Relaxed point defects in Th7Ni2O12 (P-3m1)

Each is one defect in a periodic cell, named by the atoms that it adds and removes. Nearby atoms may have rearranged, and its site needn't be the most stable one. Unless it was free, the lattice is the bulk crystal's, which may come from another functional.

One O vacancy (Ni28O167Th98), relaxed in r2SCAN:
293
Lattice="-9.9078 -3.4322 0 7.9262 -6.8643 0 0 0 46.9366" pbc="T T T"
Th -3.963 -6.864 -0.001
Th 0 -6.864 -0.001
Th 3.963 -6.864 -0.001
Th -5.945 -3.432 -0.001
Th -1.982 -3.432 -0.001
Th 1.982 -3.432 -0.001
Th 0 0 -0.001
O -1.982 -8.008 0.806
O 1.982 -8.008 0.806
O -7.926 -4.576 0.806
O -3.963 -4.576 0.806
O 0 -4.576 0.806
O 3.963 -4.576 0.806
O -1.982 -1.144 0.806
O -3.963 -6.864 2.424
O 0 -6.864 2.424
O 3.963 -6.864 2.424
O -5.945 -3.432 2.424
O -1.982 -3.432 2.424
O 1.982 -3.432 2.424
O 0 0 2.424
Th -1.982 -8.008 3.236
Th 1.982 -8.008 3.236
Th -7.926 -4.576 3.236
Th -3.963 -4.576 3.236
Th 0 -4.576 3.236
Th 3.963 -4.576 3.236
Th -1.982 -1.144 3.236
O 0 -9.152 4.042
O -5.945 -5.72 4.042
O -1.982 -5.72 4.042
O 1.982 -5.72 4.042
O 5.945 -5.72 4.042
O -3.963 -2.288 4.042
O 0 -2.288 4.042
O -1.982 -8.008 5.661
O 1.982 -8.008 5.661
O -7.926 -4.576 5.661
O -3.963 -4.576 5.661
O 0 -4.576 5.661
O 3.963 -4.576 5.661
O -1.982 -1.144 5.661
Th 0 -9.152 6.472
Th -5.945 -5.72 6.472
Th -1.982 -5.72 6.472
Th 1.982 -5.72 6.472
Th 5.945 -5.72 6.472
Th -3.963 -2.288 6.472
Th 0 -2.288 6.472
O -3.963 -6.864 7.279
O 0 -6.864 7.279
O 3.963 -6.864 7.279
O -5.945 -3.432 7.279
O -1.982 -3.432 7.279
O 1.982 -3.432 7.279
O 0 0 7.279
O 0 -9.152 8.897
O -5.945 -5.72 8.897
O -1.982 -5.72 8.897
O 1.982 -5.72 8.897
O 5.945 -5.72 8.897
O -3.963 -2.288 8.897
O 0 -2.288 8.897
Th -3.963 -6.864 9.708
Th 0 -6.864 9.708
Th 3.963 -6.864 9.708
Th -5.945 -3.432 9.708
Th -1.982 -3.432 9.708
Th 1.982 -3.432 9.708
Th 0 0 9.708
O -1.982 -8.008 10.515
O 1.982 -8.008 10.515
O -7.926 -4.576 10.515
O -3.963 -4.576 10.515
O 0 -4.576 10.515
O 3.963 -4.576 10.515
O -1.982 -1.144 10.515
O -3.963 -6.864 12.133
O 0 -6.864 12.133
O 3.963 -6.864 12.133
O -5.945 -3.432 12.133
O -1.982 -3.432 12.133
O 1.982 -3.432 12.133
O 0 0 12.133
Th -1.982 -8.008 12.944
Th 1.981 -8.008 12.944
Th -7.926 -4.576 12.944
Th -3.963 -4.576 12.944
Th 0 -4.576 12.944
Th 3.963 -4.576 12.944
Th -1.982 -1.144 12.944
O 0 -9.152 13.751
O -5.944 -5.72 13.751
O -1.982 -5.72 13.751
O 1.981 -5.721 13.751
O 5.945 -5.72 13.751
O -3.963 -2.288 13.75
O 0 -2.288 13.751
O -1.982 -8.008 15.37
O 1.982 -8.008 15.37
O -7.926 -4.577 15.37
O -3.964 -4.576 15.37
O 0 -4.576 15.37
O 3.963 -4.576 15.37
O -1.981 -1.145 15.37
Th -0.001 -9.152 16.181
Th -5.944 -5.72 16.18
Th -1.982 -5.721 16.181
Th 1.981 -5.721 16.18
Th 5.946 -5.72 16.181
Th -3.963 -2.288 16.18
Th 0 -2.288 16.18
O -3.963 -6.865 16.996
O 0 -6.864 16.996
O 3.965 -6.863 16.997
O -5.946 -3.431 16.997
O -1.982 -3.434 16.997
O 1.982 -3.432 16.997
O 0 0 16.996
O -0.003 -9.15 18.604
O -5.943 -5.719 18.601
O -1.983 -5.724 18.604
O 1.982 -5.722 18.601
O 5.948 -5.719 18.604
O -3.963 -2.288 18.6
O -0.002 -2.287 18.601
Th -3.965 -6.865 19.437
Th 0.001 -6.862 19.437
Th 3.967 -6.864 19.432
Th -5.947 -3.429 19.432
Th -1.983 -3.436 19.432
Th 1.982 -3.432 19.43
Th 0.001 -0.002 19.437
Ni -1.982 -8.008 21.311
Ni 1.973 -8.01 21.29
Ni -7.929 -4.57 21.288
Ni -3.958 -4.583 21.29
Ni -0.004 -4.582 21.288
Ni 3.97 -4.577 21.288
Ni -1.978 -1.136 21.29
Ni -0.01 -9.148 21.797
Ni -5.947 -5.722 21.755
Ni -1.981 -5.731 21.797
Ni 1.981 -5.718 21.755
Ni 5.954 -5.714 21.797
Ni -3.963 -2.288 21.764
Ni 0.002 -2.289 21.755
Th 1.982 -3.432 23.446
Th -1.979 -10.293 23.496
Th -3.961 -6.868 23.496
Th -0.004 -6.864 23.496
Th 3.957 -6.862 23.45
Th -5.944 -3.438 23.45
Th -1.977 -3.428 23.45
Ni 1.989 -8.012 25.171
Ni -7.915 -4.572 25.173
Ni -3.963 -4.568 25.171
Ni -0.009 -4.569 25.173
Ni 3.962 -4.588 25.173
Ni -1.989 -1.149 25.171
Ni -1.982 -8.008 25.537
Ni 0.014 -9.151 25.629
Ni -1.989 -5.709 25.629
Ni 5.938 -5.733 25.629
Ni -3.963 -2.288 25.648
Ni -5.94 -5.724 25.683
Ni 1.976 -5.723 25.683
Ni 0 -2.282 25.683
Th 3.973 -6.862 27.497
Th -4.076 -6.798 27.459
Th 0.114 -6.8 27.459
Th -5.952 -3.425 27.497
Th -1.984 -3.442 27.497
Th 1.982 -3.432 27.495
Th -0.001 -0.131 27.459
O 2.008 -8.022 28.344
O -7.911 -4.573 28.343
O -0.01 -4.564 28.343
O 3.958 -4.591 28.343
O -3.965 -4.547 28.344
O -2.006 -1.16 28.344
O -1.984 -10.24 29.89
O -3.913 -6.89 29.89
O -0.047 -6.895 29.89
O 1.982 -3.432 29.944
O 3.963 -6.863 29.957
O -5.946 -3.432 29.957
O -1.981 -3.433 29.957
Th 1.978 -8.015 30.749
Th -7.92 -4.572 30.745
Th -3.956 -4.576 30.749
Th -0.006 -4.573 30.745
Th 3.963 -4.583 30.745
Th -1.986 -1.138 30.749
Th -1.982 -8.008 30.805
O -5.929 -5.731 31.55
O 1.964 -5.729 31.55
O 0.002 -2.269 31.55
O -0.008 -9.15 31.575
O -1.979 -5.728 31.575
O 5.95 -5.714 31.575
O -3.963 -2.288 31.562
O -1.982 -8.008 33.169
O 1.981 -8.01 33.183
O -7.918 -4.58 33.178
O -3.962 -4.576 33.183
O -0.001 -4.567 33.178
O 3.956 -4.582 33.178
O -1.982 -1.143 33.183
Th 0.008 -9.157 33.996
Th -5.943 -5.724 33.986
Th -1.982 -5.712 33.996
Th 1.978 -5.72 33.986
Th 5.937 -5.725 33.996
Th -3.963 -2.288 33.988
Th 0.002 -2.285 33.986
O -1.979 -10.293 34.796
O -3.961 -6.868 34.796
O -0.004 -6.864 34.796
O 3.961 -6.864 34.799
O -5.944 -3.434 34.799
O -1.98 -3.431 34.799
O 1.982 -3.432 34.797
O 0.002 -9.153 36.418
O -5.943 -5.722 36.414
O -1.983 -5.718 36.418
O 1.979 -5.721 36.414
O 5.944 -5.722 36.418
O -3.963 -2.288 36.417
O 0.001 -2.286 36.414
Th -3.964 -6.865 37.228
Th 0 -6.864 37.228
Th 3.961 -6.865 37.228
Th -5.943 -3.434 37.228
Th -1.981 -3.43 37.228
Th 1.982 -3.432 37.224
Th 0.001 0 37.228
O -1.982 -8.008 38.033
O 1.981 -8.008 38.035
O -7.925 -4.577 38.034
O -3.963 -4.577 38.035
O 0 -4.575 38.034
O 3.962 -4.577 38.034
O -1.981 -1.144 38.035
O -3.963 -6.865 39.652
O 0 -6.864 39.652
O 3.963 -6.864 39.653
O -5.945 -3.432 39.653
O -1.981 -3.432 39.653
O 1.982 -3.432 39.652
O 0.001 0 39.652
Th -1.982 -8.008 40.463
Th 1.981 -8.009 40.464
Th -7.926 -4.577 40.463
Th -3.963 -4.576 40.464
Th 0 -4.576 40.463
Th 3.963 -4.576 40.463
Th -1.982 -1.144 40.464
O 0 -9.152 41.27
O -5.944 -5.72 41.27
O -1.982 -5.72 41.27
O 1.981 -5.72 41.27
O 5.945 -5.72 41.27
O -3.963 -2.288 41.271
O 0 -2.288 41.27
O -1.982 -8.008 42.888
O 1.982 -8.008 42.889
O -7.926 -4.576 42.888
O -3.963 -4.576 42.889
O 0 -4.576 42.888
O 3.963 -4.576 42.888
O -1.982 -1.144 42.889
Th 0 -9.152 43.7
Th -5.945 -5.72 43.7
Th -1.981 -5.72 43.7
Th 1.982 -5.72 43.7
Th 5.945 -5.72 43.7
Th -3.963 -2.288 43.7
Th 0 -2.288 43.7
O -3.963 -6.864 44.507
O 0 -6.864 44.507
O 3.963 -6.864 44.507
O -5.945 -3.432 44.507
O -1.982 -3.432 44.507
O 1.982 -3.432 44.507
O 0 0 44.507
O 0 -9.152 46.125
O -5.945 -5.72 46.125
O -1.982 -5.72 46.125
O 1.982 -5.72 46.125
O 5.945 -5.72 46.125
O -3.963 -2.288 46.125
O 0 -2.288 46.125
